Relaxed point defects in LaSiTe3 (P21/c)

Each is one defect in a periodic cell, named by the atoms that it adds and removes. Nearby atoms may have rearranged, and its site needn't be the most stable one. Unless it was free, the lattice is the bulk crystal's, which may come from another functional.

One interstitial La atom (La13Si12Te36, charge +3), loosely relaxed in r2SCAN+rVV10:
61
Lattice="-7.3719 8.4624 0.0007 -7.6982 0 -10.2878 -7.0456 -8.4624 10.2893" pbc="T T T"
Te -10.307 2.531 -9.636
La -7.93 1.011 -7.744
La -11.036 5.234 -7.722
Te -14.087 4.08 -7.427
Si -11.839 0.782 -5.855
Te -8.671 -1.595 -5.755
Te -10.155 2.633 -5.801
Te -13.82 1.614 -4.584
Te -6.454 1.559 -4.617
Te -12.292 -2.731 -4.466
Si -10.678 -0.722 -4.55
Te -12.313 5.794 -4.548
Si -10.643 7.66 -4.506
Te -15.792 4.458 -2.969
Te -8.399 4.367 -2.934
La -7.166 -1.046 -2.617
La -11.434 3.18 -2.632
La -11.327 -5.298 -2.512
La -14.503 -0.935 -2.54
Te -17.555 0.158 -2.287
Te -10.206 0.156 -2.289
Te -2.76 0.305 -2.345
Si -15.298 3.442 -0.762
Te -13.662 -6.921 -0.688
Te -13.675 1.538 -0.712
Si -7.914 3.409 -0.686
Te -12.162 5.886 -0.728
Te -12.257 -2.634 -0.647
Te -6.283 1.507 -0.638
Si -15.333 -5.103 -0.531
Te -9.928 -5.792 0.541
Si -6.808 -3.414 0.461
Te -9.94 2.613 0.543
Te -15.897 -1.609 0.604
Te -8.477 -1.589 0.641
Si -6.869 5.013 0.603
Te -8.491 6.925 0.561
Si -14.228 -3.469 0.662
Te -19.289 -0.189 2.208
Te -12.05 -0.16 2.237
Te -4.657 -0.334 2.276
La -10.885 -3.138 2.421
La -15.128 0.9 2.416
Te -13.281 3.636 2.367
La -7.56 1.124 2.474
La -10.488 5.264 2.515
Te -13.753 -4.477 2.88
Te -9.903 -5.73 4.365
Te -8.478 -1.42 4.387
Si -11.448 0.807 4.436
Si -11.487 -7.77 4.474
Te -15.705 -1.622 4.508
Te -9.794 2.658 4.497
La -7.245 -4.203 5.027
Te -12.073 -2.686 5.713
Si -10.48 -0.789 5.803
Te -13.425 1.484 5.858
La -11.352 -5.297 7.682
La -14.262 -1.132 7.74
Te -8.504 -3.756 7.795
Te -11.886 -2.665 9.664

One interstitial La atom (La13Si12Te36, charge +2, atomic moments summing to 0.4 μB), loosely relaxed in r2SCAN+rVV10:
61
Lattice="-7.3719 8.4624 0.0007 -7.6982 0 -10.2878 -7.0456 -8.4624 10.2893" pbc="T T T"
Te -10.31 2.541 -9.631
La -7.93 1.021 -7.741
La -11.041 5.246 -7.729
Te -14.085 4.078 -7.437
Si -11.819 0.802 -5.851
Te -8.667 -1.586 -5.767
Te -10.147 2.665 -5.815
Si -10.677 -0.72 -4.554
Te -13.808 1.632 -4.584
Te -6.466 1.559 -4.606
Te -12.291 -2.732 -4.453
Te -12.327 5.749 -4.541
Si -10.67 7.63 -4.509
Te -15.824 4.471 -2.97
Te -8.399 4.364 -2.93
La -7.164 -1.047 -2.627
La -14.505 -0.947 -2.557
La -11.433 3.173 -2.628
La -11.381 -5.299 -2.543
Te -2.763 0.291 -2.356
Te -17.552 0.17 -2.284
Te -10.195 0.172 -2.294
Si -15.317 3.441 -0.772
Te -13.684 -6.915 -0.692
Te -13.687 1.538 -0.727
Si -7.917 3.407 -0.683
Te -12.163 5.881 -0.732
Te -12.247 -2.634 -0.633
Te -6.28 1.509 -0.636
Si -15.341 -5.081 -0.533
Te -9.94 -5.808 0.532
Si -6.81 -3.426 0.455
Te -15.885 -1.595 0.616
Te -8.456 -1.583 0.644
Te -9.941 2.619 0.552
Si -6.873 5.017 0.598
Te -8.497 6.926 0.559
Si -14.22 -3.464 0.675
Te -19.312 -0.207 2.224
Te -12.053 -0.19 2.239
Te -4.658 -0.323 2.285
La -15.12 0.92 2.434
Te -13.271 3.644 2.366
La -10.781 -3.16 2.48
La -7.567 1.124 2.485
La -10.498 5.273 2.53
Te -13.712 -4.487 2.875
Te -9.907 -5.734 4.335
Te -8.449 -1.384 4.418
Si -11.442 0.793 4.426
Si -11.488 -7.77 4.489
Te -15.719 -1.638 4.51
Te -9.8 2.662 4.495
La -7.261 -4.208 5.027
Te -12.059 -2.685 5.722
Si -10.463 -0.782 5.806
Te -13.431 1.444 5.831
La -11.338 -5.305 7.661
La -14.264 -1.135 7.731
Te -8.521 -3.746 7.791
Te -11.892 -2.669 9.652

One interstitial Si atom (La12Si13Te36, charge +2), relaxed in r2SCAN+rVV10:
61
Lattice="-7.3719 8.4624 0.0007 -7.6982 0 -10.2878 -7.0456 -8.4624 10.2893" pbc="T T T"
Te -10.263 2.629 -9.555
La -7.936 1.053 -7.634
La -10.995 5.297 -7.647
Te -13.958 3.931 -7.347
Te -8.685 -1.595 -5.69
Si -11.766 0.764 -5.731
Te -10.227 2.721 -5.631
Te -14.157 1.047 -4.82
Te -12.324 -2.719 -4.466
Te -6.411 1.599 -4.541
Si -10.7 -0.806 -4.408
Te -12.26 5.873 -4.423
Si -10.637 7.786 -4.43
Si -13.714 3.067 -3.334
Te -15.845 4.427 -2.792
Te -8.005 4.455 -2.837
La -11.558 -5.365 -2.576
La -7.156 -0.95 -2.584
La -14.595 -1.261 -2.495
Te -17.458 0.232 -2.381
La -10.935 3.505 -2.4
Te -10.176 0.257 -2.225
Te -2.717 0.333 -2.231
Te -13.502 1.674 -1.016
Te -12.202 -2.7 -0.6
Te -4.833 -2.478 -0.576
Te -6.225 1.496 -0.566
Si -7.758 3.463 -0.552
Te -13.633 -6.866 -0.531
Si -15.331 -5.016 -0.549
Si -15.256 3.441 -0.495
Te -8.548 -1.646 0.539
Te -9.882 -5.934 0.639
Te -9.874 2.742 0.623
Si -14.247 -3.407 0.697
Si -6.772 -3.398 0.698
Te -15.806 -1.446 0.675
Te -8.428 6.899 0.696
Si -6.736 5.055 0.766
Te -12.027 -0.112 2.211
Te -19.321 -0.187 2.337
Te -4.596 -0.2 2.335
La -7.715 0.949 2.426
La -10.821 -3.189 2.521
La -10.664 5.33 2.608
Te -6.224 -4.519 2.839
La -15.056 1.012 2.799
Te -13.78 -4.409 2.93
Te -8.409 -1.783 4.396
Si -11.429 0.828 4.445
Si -11.402 -7.611 4.523
Te -9.843 -5.646 4.543
Te -9.788 2.719 4.476
Te -15.705 -1.614 4.639
Si -10.317 -0.784 5.685
Te -12.019 -2.588 5.797
Te -13.444 1.597 5.77
Te -8.168 -4.125 7.476
La -11.247 -5.208 7.725
La -14.132 -0.952 7.809
Te -11.79 -2.577 9.768

One interstitial Si atom (La12Si13Te36, charge +4), relaxed in r2SCAN+rVV10:
61
Lattice="-7.3719 8.4624 0.0007 -7.6982 0 -10.2878 -7.0456 -8.4624 10.2893" pbc="T T T"
Te -10.221 2.667 -9.739
La -11.073 5.269 -7.809
La -8.574 0.86 -7.515
Te -14.02 4.068 -7.42
Te -8.689 -1.752 -5.706
Si -11.717 0.885 -5.743
Te -10.185 2.9 -5.707
Te -12.378 -2.559 -4.642
Si -10.649 -0.742 -4.49
Te -13.769 1.639 -4.532
Te -12.419 5.804 -4.501
Si -10.718 7.606 -4.478
Te -6.479 1.678 -4.431
La -11.43 -5.162 -2.92
Te -15.787 4.462 -2.931
Te -8.468 4.372 -2.83
La -14.488 -1.02 -2.592
La -7.165 -0.981 -2.519
La -11.48 3.209 -2.517
Te -10.177 0.237 -2.264
Te -2.778 0.195 -2.292
Te -17.489 0.301 -2.257
Te -13.546 -6.829 -0.959
Si -15.205 3.456 -0.775
Si -15.285 -4.922 -0.672
Te -12.047 -2.69 -0.656
Te -13.677 1.523 -0.562
Te -6.229 1.544 -0.566
Si -7.903 3.403 -0.606
Te -12.23 5.84 -0.583
Si -14.082 -3.398 0.553
Te -9.911 2.585 0.636
Si -6.831 5.034 0.628
Te -8.498 6.898 0.564
Si -6.888 -3.428 0.662
Te -15.77 -1.578 0.672
Te -8.474 -1.511 0.655
Te -9.781 -5.838 0.865
Si -12.249 -6.475 1.186
Te -11.897 -0.3 2.26
Te -4.35 -0.097 2.275
Te -19.737 -0.193 2.477
La -10.742 5.238 2.516
La -7.481 1.062 2.573
Te -13.486 -4.762 2.671
La -14.81 0.947 2.715
La -10.407 -3.122 2.76
Te -6.433 -4.427 2.894
Te -9.779 2.668 4.423
Te -15.785 -1.695 4.501
Si -11.407 0.756 4.471
Te -9.776 -5.863 4.57
Te -8.275 -1.508 4.638
Si -11.507 -7.628 4.685
Te -13.459 1.514 5.724
Te -11.981 -2.702 5.763
Si -10.356 -0.771 5.846
Te -8.064 -4.012 7.378
La -14.282 -1.208 7.651
La -11.122 -5.252 7.76
Te -11.87 -2.556 9.674

One interstitial Si atom (La12Si13Te36, charge -2), loosely relaxed in r2SCAN+rVV10:
61
Lattice="-7.3719 8.4624 0.0007 -7.6982 0 -10.2878 -7.0456 -8.4624 10.2893" pbc="T T T"
Te -10.195 2.612 -9.592
Te -12.86 7.164 -7.815
La -7.481 1.02 -7.69
Te -13.813 3.836 -7.525
La -10.605 5.137 -7.421
Te -8.628 -1.589 -5.784
Si -11.727 0.715 -5.782
Te -9.98 2.493 -5.677
Te -13.725 1.582 -4.552
Te -12.336 -2.736 -4.515
Si -10.657 -0.878 -4.508
Te -6.337 1.617 -4.467
Si -10.661 7.835 -4.476
Te -12.165 5.79 -4.399
Te -15.686 4.497 -3.027
Te -8.483 4.494 -2.837
La -11.329 -5.216 -2.556
La -14.524 -1.031 -2.604
La -7.094 -1.015 -2.606
La -11.395 3.152 -2.54
Te -10.138 0.141 -2.292
Te -17.482 0.248 -2.339
Te -2.759 0.266 -2.199
Si -15.188 3.533 -0.794
Te -13.668 1.538 -0.674
Te -13.551 -6.869 -0.607
Si -15.254 -5.032 -0.553
Te -12.239 -2.563 -0.585
Te -6.271 1.538 -0.647
Si -7.908 3.438 -0.647
Te -12.125 5.88 -0.607
Te -9.882 -5.66 0.477
Si -6.773 -3.42 0.597
Te -8.468 -1.573 0.622
Te -15.994 -1.544 0.605
Te -9.932 2.596 0.595
Si -6.78 5.001 0.63
Te -8.46 6.874 0.65
Si -14.267 -3.358 0.67
Si -18.706 0.919 2.246
Te -12.134 -0.162 2.326
Te -4.591 -0.247 2.287
La -7.581 1.025 2.533
La -15.324 1.112 2.479
La -10.657 5.266 2.536
La -10.781 -3.126 2.576
Te -6.253 -4.516 2.769
Te -13.854 -4.255 2.95
Si -11.277 -7.423 4.484
Te -8.336 -1.591 4.5
Si -11.464 0.846 4.492
Te -9.753 2.687 4.458
Te -9.632 -5.483 4.657
Te -15.607 -1.38 4.657
Te -11.987 -2.632 5.748
Si -10.347 -0.749 5.737
Te -13.357 1.724 5.859
Te -8.078 -3.996 7.533
La -11.088 -5.26 7.693
La -14.205 -0.993 7.73
Te -11.963 -2.692 9.43

One interstitial Si atom (La12Si13Te36, charge -4), loosely relaxed in r2SCAN+rVV10:
61
Lattice="-7.3719 8.4624 0.0007 -7.6982 0 -10.2878 -7.0456 -8.4624 10.2893" pbc="T T T"
Te -10.159 2.718 -9.679
La -7.927 1.032 -7.688
La -10.627 5.234 -7.565
Te -13.851 3.985 -7.535
Te -8.651 -1.672 -5.762
Si -11.9 0.615 -5.769
Te -10.26 2.474 -5.766
Si -10.938 8.117 -4.702
Te -12.302 -2.839 -4.601
Te -12.292 5.93 -4.574
Si -10.701 -0.917 -4.527
Te -13.888 1.486 -4.533
Te -6.411 1.551 -4.281
Te -15.701 4.398 -2.923
Te -8.554 4.46 -2.862
La -11.531 3.189 -2.721
La -11.391 -5.339 -2.592
La -14.438 -1.177 -2.553
La -7.105 -1.065 -2.566
Te -10.137 0.227 -2.374
Te -17.442 0.127 -2.338
Te -2.843 0.25 -2.34
Te -12.046 -2.694 -0.936
Te -13.616 -6.987 -0.716
Te -13.574 1.512 -0.701
Si -15.219 3.39 -0.699
Si -7.929 3.437 -0.671
Te -12.155 5.78 -0.657
Te -6.271 1.555 -0.609
Si -15.005 -4.897 -0.357
Te -9.899 -5.855 0.514
Si -6.81 -3.468 0.598
Te -8.471 -1.603 0.611
Te -9.915 2.579 0.6
Si -6.806 5.022 0.581
Te -8.486 6.891 0.605
Te -15.611 -1.618 0.667
Si -13.752 -3.445 1.075
Te -19.216 -0.469 2.213
Te -4.639 -0.317 2.255
Te -12.038 -0.192 2.257
Si -12.695 -5.768 2.412
La -11.028 -3.289 2.359
La -7.568 1.019 2.549
La -15.061 1.082 2.526
La -10.623 5.223 2.53
Te -6.202 -4.507 2.774
Te -14.549 -4.34 3.592
Si -11.655 -7.177 4.123
Te -9.601 -5.609 4.536
Te -8.324 -1.678 4.476
Si -11.395 0.748 4.46
Te -9.74 2.642 4.457
Te -15.8 -1.248 4.621
Te -12.04 -2.681 5.697
Si -10.311 -0.857 5.731
Te -13.368 1.63 5.727
Te -8.017 -4.064 7.642
La -14.282 -1.012 7.634
La -11.056 -5.265 7.703
Te -11.943 -2.612 9.501

One interstitial Si atom (La12Si13Te36, charge +1, atomic moments summing to 0.4 μB), loosely relaxed in r2SCAN+rVV10:
61
Lattice="-7.3719 8.4624 0.0007 -7.6982 0 -10.2878 -7.0456 -8.4624 10.2893" pbc="T T T"
Te -10.267 2.646 -9.561
La -7.959 1.047 -7.64
La -10.978 5.3 -7.632
Te -13.937 3.938 -7.352
Si -11.751 0.756 -5.752
Te -8.685 -1.605 -5.714
Te -10.211 2.714 -5.642
Te -14.121 1.057 -4.827
Te -12.332 -2.711 -4.462
Te -6.424 1.576 -4.538
Si -10.689 -0.806 -4.417
Te -12.25 5.852 -4.42
Si -10.644 7.775 -4.432
Si -13.647 3.03 -3.32
Te -7.988 4.448 -2.839
Te -15.925 4.47 -2.792
La -7.167 -1.007 -2.574
La -11.505 -5.332 -2.544
La -14.576 -1.227 -2.497
Te -17.45 0.234 -2.37
La -10.952 3.473 -2.399
Te -10.121 0.248 -2.241
Te -2.727 0.335 -2.236
Te -13.51 1.67 -1.041
Si -15.332 -5 -0.552
Te -12.201 -2.684 -0.592
Te -4.841 -2.508 -0.564
Te -6.228 1.484 -0.575
Si -7.756 3.454 -0.555
Te -13.645 -6.858 -0.534
Si -15.318 3.424 -0.549
Te -8.533 -1.628 0.582
Te -9.859 2.721 0.637
Te -9.919 -5.915 0.676
Si -14.242 -3.397 0.701
Si -6.81 -3.439 0.668
Te -15.807 -1.438 0.688
Te -8.427 6.885 0.685
Si -6.727 5.047 0.757
Te -12.043 -0.111 2.225
Te -19.339 -0.2 2.343
Te -4.558 -0.209 2.303
La -7.677 0.95 2.438
La -10.819 -3.179 2.528
La -10.674 5.318 2.6
Te -6.243 -4.512 2.834
La -15.056 1.034 2.789
Te -13.786 -4.416 2.932
Te -8.414 -1.774 4.405
Si -11.413 -7.621 4.527
Si -11.433 0.839 4.453
Te -9.778 2.713 4.477
Te -9.857 -5.651 4.552
Te -15.693 -1.593 4.64
Si -10.316 -0.769 5.696
Te -12.023 -2.573 5.802
Te -13.435 1.622 5.785
Te -8.191 -4.092 7.485
La -11.271 -5.2 7.72
La -14.141 -0.946 7.804
Te -11.786 -2.571 9.765

One interstitial Si atom (La12Si13Te36, charge +3, atomic moments summing to 0.6 μB), relaxed in r2SCAN+rVV10:
61
Lattice="-7.3719 8.4624 0.0007 -7.6982 0 -10.2878 -7.0456 -8.4624 10.2893" pbc="T T T"
Te -10.283 2.696 -9.747
La -11.07 5.28 -7.769
La -8.582 0.889 -7.591
Te -14.02 4.061 -7.415
Te -8.686 -1.691 -5.687
Si -11.744 0.833 -5.706
Te -10.21 2.842 -5.684
Te -12.341 -2.642 -4.543
Te -13.802 1.599 -4.527
Te -12.377 5.815 -4.504
Si -10.682 7.63 -4.501
Si -10.667 -0.775 -4.441
Te -6.465 1.677 -4.422
Te -15.694 4.452 -2.931
Te -8.45 4.398 -2.831
La -11.315 -5.215 -2.741
La -14.524 -1.047 -2.606
La -7.145 -0.994 -2.523
La -11.472 3.216 -2.512
Te -17.519 0.222 -2.288
Te -2.726 0.24 -2.333
Te -10.141 0.238 -2.24
Te -13.603 -6.821 -0.848
Si -15.091 3.456 -0.757
Si -15.326 -4.913 -0.67
Te -12.129 -2.664 -0.598
Te -13.591 1.485 -0.599
Te -6.23 1.534 -0.568
Si -7.894 3.402 -0.614
Te -12.128 5.903 -0.594
Te -9.776 -5.807 0.623
Si -14.181 -3.382 0.603
Si -6.767 -3.416 0.634
Te -8.433 -1.557 0.64
Te -9.895 2.596 0.647
Si -6.815 5.02 0.626
Te -8.483 6.883 0.559
Te -15.839 -1.531 0.655
Si -12.306 -6.412 1.344
Te -11.904 -0.256 2.274
Te -4.361 -0.132 2.305
Te -19.827 -0.241 2.519
La -10.544 -3.159 2.609
La -14.839 1.028 2.632
La -7.505 1.037 2.583
La -10.665 5.234 2.556
Te -13.717 -4.679 2.783
Te -6.31 -4.431 2.86
Te -9.817 -5.842 4.457
Te -15.749 -1.645 4.472
Si -11.408 0.774 4.491
Te -9.76 2.664 4.477
Te -8.312 -1.599 4.554
Si -11.518 -7.641 4.658
Te -11.994 -2.719 5.72
Te -13.435 1.57 5.745
Si -10.351 -0.81 5.791
Te -8.11 -4.034 7.365
La -14.225 -1.164 7.638
La -11.146 -5.248 7.732
Te -11.863 -2.569 9.665

One interstitial Si atom (La12Si13Te36, charge -1, atomic moments summing to 0.5 μB), loosely relaxed in r2SCAN+rVV10:
61
Lattice="-7.3719 8.4624 0.0007 -7.6982 0 -10.2878 -7.0456 -8.4624 10.2893" pbc="T T T"
Te -10.255 2.72 -9.696
La -8.1 1.107 -7.72
La -10.97 5.415 -7.736
Te -13.245 7.455 -7.735
Te -13.949 3.893 -7.49
Si -11.782 0.832 -5.759
Te -10.162 2.747 -5.755
Te -8.715 -1.557 -5.745
Te -6.264 1.6 -4.654
Si -10.616 7.806 -4.586
Te -12.346 -2.684 -4.504
Si -10.726 -0.776 -4.48
Te -13.786 1.645 -4.495
Te -12.235 5.861 -4.456
Te -8.405 4.407 -2.891
Te -15.81 4.495 -2.874
La -7.139 -0.994 -2.654
La -11.438 -5.264 -2.556
La -11.426 3.244 -2.556
La -14.463 -1.015 -2.533
Te -17.463 0.243 -2.26
Te -10.161 0.247 -2.288
Te -2.723 0.28 -2.322
Te -6.239 1.523 -0.695
Si -7.883 3.411 -0.67
Si -15.254 3.506 -0.659
Te -13.601 -6.986 -0.563
Si -15.196 -5.048 -0.586
Te -12.1 -2.623 -0.616
Te -13.64 1.598 -0.618
Te -12.185 5.902 -0.637
Te -9.921 -5.738 0.637
Si -6.8 -3.393 0.641
Te -8.457 -1.522 0.634
Te -9.907 2.638 0.605
Si -6.815 4.998 0.618
Te -8.555 6.827 0.573
Si -14.079 -3.472 0.666
Te -15.722 -1.596 0.657
Si -18.195 0.296 2.185
Te -11.971 -0.18 2.318
Te -4.564 -0.188 2.309
La -10.634 -3.126 2.626
La -15.055 1.011 2.621
La -7.597 1.033 2.56
La -10.681 5.275 2.561
Te -6.265 -4.456 2.826
Te -13.591 -4.489 2.885
Si -11.193 -7.437 4.338
Si -11.411 0.822 4.523
Te -9.771 2.714 4.507
Te -15.611 -1.619 4.598
Te -8.284 -1.565 4.57
Te -9.582 -5.534 4.664
Te -11.962 -2.63 5.77
Si -10.308 -0.751 5.809
Te -13.41 1.615 5.802
Te -8.018 -3.982 7.521
La -11.069 -5.237 7.684
La -14.214 -1.068 7.708
Te -11.88 -2.642 9.587

One interstitial Si atom (La12Si13Te36, charge -3, atomic moments summing to 0.5 μB), loosely relaxed in r2SCAN+rVV10:
61
Lattice="-7.3719 8.4624 0.0007 -7.6982 0 -10.2878 -7.0456 -8.4624 10.2893" pbc="T T T"
Te -10.11 2.652 -9.653
La -7.794 0.994 -7.577
La -10.626 5.168 -7.574
Te -13.852 3.967 -7.525
Te -8.664 -1.71 -5.762
Si -11.878 0.608 -5.783
Te -10.23 2.461 -5.746
Si -10.902 8.024 -4.665
Te -12.323 -2.833 -4.612
Te -12.275 5.873 -4.558
Si -10.701 -0.927 -4.525
Te -13.862 1.477 -4.543
Te -6.464 1.502 -4.328
Te -15.691 4.38 -2.939
Te -8.532 4.49 -2.858
La -11.499 3.166 -2.693
La -11.38 -5.302 -2.592
La -14.486 -1.187 -2.586
La -7.107 -1.104 -2.561
Te -10.109 0.222 -2.382
Te -17.461 0.15 -2.338
Te -2.853 0.263 -2.337
Te -12.062 -2.625 -0.954
Te -13.582 1.487 -0.706
Si -15.2 3.383 -0.714
Si -7.927 3.454 -0.668
Te -12.136 5.775 -0.653
Te -13.551 -6.932 -0.632
Te -6.27 1.569 -0.638
Si -15.021 -4.891 -0.375
Te -9.897 -5.81 0.498
Si -6.797 -3.477 0.591
Te -8.448 -1.597 0.589
Te -9.914 2.579 0.589
Si -6.8 5.022 0.6
Te -8.445 6.924 0.638
Te -15.636 -1.615 0.662
Si -13.763 -3.401 1.006
Te -19.228 -0.541 2.211
Te -4.637 -0.305 2.24
La -11.009 -3.164 2.306
Te -12.056 -0.111 2.268
Si -12.588 -5.638 2.466
La -7.568 1.02 2.545
La -15.086 1.089 2.503
La -10.644 5.227 2.52
Te -6.243 -4.502 2.787
Te -14.523 -4.337 3.568
Si -11.696 -7.361 4.157
Te -9.779 -5.621 4.437
Te -8.371 -1.678 4.453
Si -11.422 0.786 4.49
Te -9.748 2.655 4.455
Te -15.779 -1.266 4.615
Te -12.067 -2.65 5.708
Si -10.337 -0.837 5.736
Te -13.399 1.662 5.764
Te -8.056 -4.095 7.614
La -11.102 -5.259 7.685
La -14.257 -0.987 7.681
Te -11.92 -2.628 9.521

One interstitial Te atom (La12Si12Te37, charge +2), relaxed in r2SCAN+rVV10:
61
Lattice="-7.3719 8.4624 0.0007 -7.6982 0 -10.2878 -7.0456 -8.4624 10.2893" pbc="T T T"
Te -10.22 2.68 -9.747
La -8.197 1.057 -7.781
La -10.952 5.184 -7.698
Te -13.957 4.049 -7.398
Te -8.647 -1.564 -5.754
Si -11.742 0.858 -5.768
Te -10.089 2.745 -5.725
Te -12.347 -2.57 -4.619
Si -10.653 -0.727 -4.502
Te -13.763 1.641 -4.51
Te -6.38 1.691 -4.38
Te -12.349 5.797 -4.441
Si -10.635 7.615 -4.38
Te -15.852 4.488 -2.904
La -11.624 -5.191 -2.81
Te -8.468 4.394 -2.813
La -14.552 -1.04 -2.625
La -7.18 -1.01 -2.521
La -11.474 3.185 -2.489
Te -17.435 0.367 -2.429
Te -10.186 0.222 -2.252
Te -2.722 0.211 -2.206
Te -13.594 -7.104 -0.662
Si -15.158 -5.155 -0.69
Te -12.144 -2.552 -0.692
Si -15.321 3.528 -0.683
Te -13.844 1.533 -0.56
Te -6.23 1.541 -0.579
Si -7.883 3.414 -0.605
Te -12.229 5.829 -0.586
Te -10.343 -5.241 0.28
Si -13.975 -3.668 0.607
Te -9.904 2.626 0.642
Te -8.48 6.849 0.633
Si -6.867 -3.422 0.693
Te -15.628 -1.788 0.653
Te -8.465 -1.511 0.696
Si -6.788 5.013 0.653
Te -17.623 0.507 1.011
Te -11.845 -0.197 2.195
Te -4.478 -0.131 2.28
La -10.721 5.282 2.546
La -7.518 1.076 2.594
La -10.631 -3.081 2.742
Te -19.632 -0.375 2.695
La -14.789 0.865 2.704
Te -13.526 -4.629 2.851
Te -6.346 -4.503 2.87
Te -9.728 -5.836 4.417
Si -11.381 0.796 4.434
Te -9.792 2.731 4.479
Te -15.742 -1.714 4.555
Te -8.257 -1.596 4.55
Si -11.395 -7.625 4.772
Si -10.304 -0.776 5.737
Te -13.448 1.461 5.708
Te -11.941 -2.677 5.808
Te -7.94 -4.116 7.389
La -14.223 -1.145 7.711
La -11.035 -5.249 7.768
Te -11.825 -2.592 9.698

One interstitial Te atom (La12Si12Te37, charge +4), loosely relaxed in r2SCAN+rVV10:
61
Lattice="-7.3719 8.4624 0.0007 -7.6982 0 -10.2878 -7.0456 -8.4624 10.2893" pbc="T T T"
Te -10.297 2.687 -9.704
La -8.075 1.05 -7.719
Te -13.956 4.022 -7.435
La -10.891 5.063 -7.356
Te -8.642 -1.606 -5.764
Si -11.769 0.756 -5.798
Te -10.026 2.553 -5.599
Te -12.307 -2.738 -4.663
Te -13.753 1.671 -4.575
Te -6.42 1.667 -4.559
Si -10.677 -0.831 -4.539
Te -12.357 5.735 -4.413
Si -10.735 7.647 -4.382
Te -15.844 4.432 -2.862
Te -8.413 4.467 -2.863
La -11.498 -5.179 -2.707
La -14.124 -0.993 -2.701
La -7.238 -1.014 -2.567
Te -17.078 0.493 -2.641
La -11.395 3.181 -2.489
Te -10.313 0.111 -2.267
Te -2.881 0.22 -2.176
Te -13.638 -6.908 -0.677
Si -15.358 -5.005 -0.708
Te -6.25 1.564 -0.671
Si -15.263 3.401 -0.684
Si -7.859 3.463 -0.656
Te -12.124 -2.665 -0.568
Te -13.641 1.514 -0.574
Te -12.252 5.835 -0.631
Te -18.224 -0.142 -0.027
Si -14.139 -3.545 0.563
Si -6.881 -3.435 0.634
Te -8.513 -1.552 0.617
Te -9.869 2.639 0.602
Te -8.483 6.938 0.596
Te -9.848 -5.861 0.749
Si -6.842 5.071 0.688
Te -15.874 -1.61 1.045
Te -11.886 -0.186 2.244
Te -4.519 -0.16 2.233
La -7.546 1.032 2.527
La -10.672 5.286 2.485
La -10.691 -3.145 2.629
Te -19.598 -0.535 2.599
La -14.775 1.119 2.716
Te -13.803 -4.366 2.882
Te -6.305 -4.383 2.851
Te -9.767 -5.793 4.527
Te -8.297 -1.629 4.482
Si -11.378 0.854 4.451
Te -9.736 2.728 4.455
Si -11.418 -7.652 4.605
Te -15.737 -1.537 4.648
Si -10.327 -0.808 5.664
Te -13.4 1.629 5.738
Te -12.006 -2.628 5.77
Te -8.104 -3.862 7.427
La -11.08 -5.292 7.646
La -14.354 -0.991 7.646
Te -11.968 -2.619 9.471

One interstitial Te atom (La12Si12Te37, charge -2), loosely relaxed in r2SCAN+rVV10:
61
Lattice="-7.3719 8.4624 0.0007 -7.6982 0 -10.2878 -7.0456 -8.4624 10.2893" pbc="T T T"
Te -10.225 2.655 -9.672
La -11.038 5.254 -7.752
La -7.997 0.963 -7.7
Te -14.002 4.014 -7.479
Si -11.759 0.828 -5.769
Te -10.11 2.713 -5.779
Te -8.68 -1.641 -5.733
Te -12.355 -2.626 -4.563
Si -10.675 -0.771 -4.494
Te -13.767 1.61 -4.496
Te -12.487 5.657 -4.456
Te -6.472 1.574 -4.44
Si -10.877 7.57 -4.386
Te -8.43 4.479 -2.93
Te -15.867 4.426 -2.771
La -11.57 -5.244 -2.649
La -14.59 -1.1 -2.568
La -7.142 -1.08 -2.514
La -11.423 3.159 -2.54
Te -10.112 0.202 -2.268
Te -17.495 0.336 -2.348
Te -2.873 0.169 -2.221
Te -12.241 -2.655 -0.755
Te -13.664 -6.942 -0.715
Si -7.85 3.537 -0.713
Te -13.611 1.418 -0.578
Te -6.295 1.579 -0.617
Si -15.249 3.33 -0.622
Te -12.144 5.811 -0.623
Si -15.187 -4.938 -0.524
Te -16.151 -1.642 0.409
Te -9.882 2.872 0.53
Te -9.967 -5.79 0.585
Si -6.729 -3.581 0.637
Si -6.814 5.081 0.624
Te -8.498 6.918 0.624
Te -8.321 -1.677 0.659
Si -14.152 -3.287 0.829
Te -10.78 0.061 2.079
Te -4.597 -0.166 2.3
Te -19.389 -0.283 2.366
La -15.233 0.925 2.493
La -10.68 -3.146 2.588
Te -13.411 -1.599 2.636
La -7.678 1.04 2.574
La -10.726 5.328 2.578
Te -13.338 -4.996 2.666
Te -6.245 -4.634 2.838
Si -11.215 0.84 4.399
Si -11.53 -7.732 4.593
Te -9.835 -5.869 4.575
Te -8.221 -1.657 4.613
Te -15.913 -1.624 4.596
Te -9.729 2.836 4.581
Te -13.405 1.424 5.525
Si -10.261 -0.774 5.758
Te -11.913 -2.673 5.855
Te -8.032 -4.124 7.45
La -14.258 -1.021 7.641
La -11.073 -5.281 7.758
Te -11.908 -2.562 9.604
